Relaxed structures from a DFT study of the gas-phase abstraction RhCl3 + SiH3 → RhCl2 + SiH3Cl

They can include metastable forms and fragments. Learned potentials proposed many of the starting structures.

The products' complex (3 Cl, 3 H, 1 Rh and 1 Si atoms, doublet), relaxed in ωB97X-D3(BJ):
8
pbc="F F F"
Rh 0.35 -0.906 -0.432
Cl 2.223 -0.774 -1.589
Cl -0.309 -2.788 -1.473
Cl -1.856 -0.494 0.616
Si -0.413 1.023 0.651
H -0.306 1.5 2.041
H 1.054 0.342 0.487
H -0.743 2.097 -0.3

The reactants' complex (3 Cl, 3 H, 1 Rh and 1 Si atoms, doublet), relaxed in ωB97X-D3(BJ):
8
pbc="F F F"
Rh -0.165 -0.327 -1.308
Cl -2.176 0.584 -1.296
Cl -0.416 -2.262 -0.37
Cl 2.006 -0.126 -1.647
Si 0.141 0.404 0.865
H -1.081 0.139 1.645
H 1.322 -0.266 1.443
H 0.369 1.855 0.668
